Relaxed surfaces of LaBa2Sc2O6 (I4/mmm)

Miller indices refer to the conventional cell with roughly a = 4.1 Å, c = 20.6 Å. A slab's termination, or an adsorbate's site, needn't be the most stable one. Unless it was free, the lattice is the bulk crystal's, which may come from another functional.

A (001) slab (4 Ba, 2 La, 12 O and 4 Sc atoms), relaxed in r2SCAN:
22
Lattice="4.0984 0 0 0 8.1967 0 0 0 23.8204" pbc="T T F"
Ba 3.979 6.132 6.729
O 3.979 0.203 7.832
Ba 1.93 2.033 7.784
O 3.979 3.863 7.832
Sc 3.979 4.091 9.764
Sc 3.979 8.172 9.764
O 3.979 6.132 10.248
O 1.93 0.031 10.314
O 3.979 2.033 10.293
O 1.93 4.035 10.314
La 1.93 6.132 11.699
La 1.93 2.033 11.768
O 3.979 2.033 13.44
O 1.93 4.088 13.428
O 3.979 6.132 13.38
O 1.93 8.175 13.428
Sc 3.979 4.094 13.793
Sc 3.979 8.17 13.793
Ba 1.93 2.033 15.649
O 3.979 4.102 15.742
Ba 1.93 6.132 15.658
O 3.979 8.161 15.742

A (001) slab with Ba4O4 beyond the crystal's formula (8 Ba, 2 La, 16 O and 4 Sc atoms, net moment 0.7 μB), relaxed in r2SCAN:
30
Lattice="4.0984 0 0 0 8.1967 0 0 0 29.0989" pbc="T T F"
Ba 0.361 3.937 7.881
Ba 3.737 8.036 7.881
O 2.36 2.346 8.212
O 1.738 6.445 8.212
O 4.038 0.011 10.549
O 0.061 4.11 10.549
Ba 2.1 2.052 10.676
Ba 1.998 6.151 10.676
Sc 4.087 0.001 12.554
Sc 0.011 4.099 12.554
O 4.093 2.049 12.952
O 2.059 4.092 12.953
O 0.005 6.147 12.952
O 2.039 8.19 12.953
La 2.049 2.049 14.549
La 2.049 6.148 14.549
O 2.039 0.006 16.146
O 0.005 2.049 16.147
O 2.059 4.105 16.146
O 4.093 6.148 16.147
Sc 4.087 -0.001 16.545
Sc 0.011 4.098 16.545
Ba 1.998 2.046 18.423
Ba 2.1 6.144 18.423
O 0.061 4.087 18.55
O 4.038 8.185 18.55
O 1.738 1.752 20.887
O 2.36 5.85 20.887
Ba 3.737 0.161 21.218
Ba 0.361 4.259 21.218

A (001) slab with Ba4O4 beyond the crystal's formula (8 Ba, 2 La, 16 O and 4 Sc atoms, net moment 0.3 μB), relaxed in r2SCAN:
30
Lattice="4.0984 0 0 0 8.1967 0 0 0 33.42" pbc="T T F"
Ba 0 0.251 9.987
Ba 0 3.847 9.987
O 2.049 2.049 10.36
O 0 6.148 10.697
Ba 2.049 6.148 12.471
O 0 0.146 12.733
O 0 3.953 12.733
Ba 2.049 2.049 12.911
Sc 0 4.113 14.688
Sc 0 8.183 14.688
O 2.049 0.004 15.146
O 2.049 4.095 15.146
O 0 6.148 15.142
O 0 2.049 15.179
La 2.049 2.049 16.71
La 2.049 6.148 16.71
O 0 2.049 18.241
O 2.049 0.004 18.273
O 2.049 4.095 18.273
O 0 6.148 18.278
Sc 0 4.113 18.732
Sc 0 8.183 18.732
Ba 2.049 2.049 20.509
O 0 0.146 20.687
O 0 3.953 20.687
Ba 2.049 6.148 20.949
O 0 6.148 22.723
O 2.049 2.049 23.06
Ba 0 0.251 23.433
Ba 0 3.847 23.433

A (001) slab (2 Ba, 1 La, 6 O and 2 Sc atoms, net moment 0.3 μB), relaxed in r2SCAN:
11
Lattice="4.0984 0 0 0 4.0984 0 0 0 23.8204" pbc="T T F"
O 0 0 7.968
Ba 2.049 2.049 8.011
Sc 0 0 9.934
O 2.049 0 10.29
O 0 2.049 10.29
La 2.049 2.049 11.91
O 2.049 0 13.53
O 0 2.049 13.53
Sc 0 0 13.886
Ba 2.049 2.049 15.809
O 0 0 15.853

A (001) slab with Ba4O2 beyond the crystal's formula (8 Ba, 2 La, 14 O and 4 Sc atoms, net moment 2.2 μB), relaxed in r2SCAN:
28
Lattice="4.0984 0 0 0 8.1967 0 0 0 29.0989" pbc="T T F"
Ba 0 4.347 7.932
Ba 0 7.948 7.932
O 2.049 6.148 8.182
O 0 4.12 10.503
O 0 8.176 10.503
Ba 2.049 2.049 10.807
Ba 2.049 6.148 10.784
Sc 0 4.104 12.583
Sc 0 8.191 12.583
O 0 2.049 12.835
O 2.049 0.009 12.866
O 2.049 4.09 12.866
O 0 6.148 12.899
La 2.049 2.049 14.549
La 2.049 6.148 14.549
O 2.049 0.009 16.233
O 2.049 4.09 16.233
O 0 6.148 16.2
O 0 2.049 16.264
Sc 0 4.104 16.516
Sc 0 8.191 16.516
Ba 2.049 2.049 18.292
Ba 2.049 6.148 18.315
O 0 4.12 18.596
O 0 8.176 18.596
O 2.049 6.148 20.917
Ba 0 4.347 21.167
Ba 0 7.948 21.167

A (001) slab with Ba2O2 beyond the crystal's formula (6 Ba, 2 La, 14 O and 4 Sc atoms, net moment 1.2 μB), relaxed in r2SCAN:
26
Lattice="4.0984 0 0 0 8.1967 0 0 0 29.0989" pbc="T T F"
Ba 0 0.16 7.666
O 2.049 1.209 8.253
Ba 2.049 2.131 10.449
O 0 8.067 10.533
Ba 2.049 6.111 10.623
O 0 4.156 10.653
Sc 0 0.003 12.492
Sc 0 4.087 12.578
O 0 2.035 12.996
O 2.049 4.117 13.038
O 0 6.155 12.991
O 2.049 8.178 12.95
La 2.049 2.049 14.549
La 2.049 6.148 14.549
O 0 2.064 16.103
O 2.049 4.117 16.149
O 0 6.14 16.108
O 2.049 8.178 16.061
Sc 0 0.011 16.521
Sc 0 4.096 16.606
O 0 8.139 18.446
Ba 2.049 6.184 18.476
Ba 2.049 1.967 18.65
O 0 4.228 18.566
O 2.049 2.89 20.846
Ba 0 3.938 21.433

A (001) slab with Ba2 beyond the crystal's formula (4 Ba, 1 La, 6 O and 2 Sc atoms, net moment 1.1 μB), relaxed in r2SCAN:
13
Lattice="4.0984 0 0 0 4.0984 0 0 0 29.0989" pbc="T T F"
Ba 0 0 7.941
O 0 0 10.509
Ba 2.049 2.049 10.799
Sc 0 0 12.586
O 2.049 0 12.86
O 0 2.049 12.86
La 2.049 2.049 14.549
O 2.049 0 16.239
O 0 2.049 16.239
Sc 0 0 16.513
Ba 2.049 2.049 18.3
O 0 0 18.59
Ba 0 0 21.158
